Relaxed crystal structures

BeZrN2 (P21/c), relaxed in r2SCAN:
{"group": "P2_1/c", "cell": {"a": 5.377, "b": 5.396, "c": 5.572, "beta": 96.72}, "sites": [["Zr", "4e", 0.3356, 0.0777, 0.2431], ["Be", "4e", 0.1061, 0.8306, -0.1136], ["N", "4e", 0.058, 0.3409, 0.3456], ["N", "4e", 0.5915, 0.2543, 0.0264]]}

BeZr2N3F (P21), relaxed in r2SCAN:
{"group": "P2_1", "cell": {"a": 6.225, "b": 4.59, "c": 6.082, "beta": 112.72}, "sites": [["Zr", "2a", 0.2918, 0.1005, 0.9623], ["Zr", "2a", 0.7974, 1.05, 0.5015], ["Be", "2a", 0.1023, 0.6028, 0.9467], ["N", "2a", 0.0821, 0.3596, 0.1216], ["N", "2a", 0.8572, 0.6165, 0.403], ["F", "2a", 0.5997, 0.349, 0.6433], ["N", "2a", 0.3388, 0.6019, 0.8905]]}

MgAlZrN3 (R3m), relaxed in r2SCAN:
{"group": "R3m", "cell": {"a": 3.176, "c": 23.263}, "sites": [["N", "3a", 0, 0, 0], ["Zr", "3a", 0, 0, 0.3812], ["N", "3a", 0, 0, 0.7707], ["Mg", "3a", 0, 0, 0.157], ["N", "3a", 0, 0, 0.5565], ["Al", "3a", 0, 0, 0.9211]]}

BeZrN2 (Pnma), relaxed in r2SCAN:
{"group": "Pnma", "cell": {"a": 5.153, "b": 2.986, "c": 9.737}, "sites": [["Zr", "4c", 0.1981, 0.75, 0.129], ["Be", "4c", 0.7236, 0.25, 0.1355], ["N", "4c", 0.7707, 0.75, 0.037], ["N", "4c", 0.4609, 0.25, 0.2388]]}

YBeZrN3 (Cmcm), relaxed in r2SCAN:
{"group": "Cmcm", "cell": {"a": 3.19, "b": 10.374, "c": 8.464}, "sites": [["Y", "4c", 0, 0.7484, 0.25], ["Zr", "4a", 0, 0, 0], ["Be", "4c", 0, 0.473, 0.25], ["N", "8f", 0, 0.3745, 0.0896], ["N", "4c", 0, 0.073, 0.25]]}

BeZrN2 (Pnma), relaxed in r2SCAN:
{"group": "Pbnm", "cell": {"a": 4.924, "b": 10.81, "c": 3.151}, "sites": [["Zr", "4c", -0.0448, 0.8537, 0.25], ["Be", "4c", 0.6092, 0.0564, 0.25], ["N", "4c", 0.7746, 0.192, 0.25], ["N", "4c", 0.2694, 0.0292, 0.25]]}

BeZrN2 (Cmcm), relaxed in r2SCAN:
{"group": "Cmcm", "cell": {"a": 2.985, "b": 9.751, "c": 5.103}, "sites": [["Be", "4c", 0, 0.1129, 0.25], ["Zr", "4c", 0, 0.3777, 0.25], ["N", "4a", 0, 0, 0], ["N", "4c", 0, 0.7133, 0.25]]}
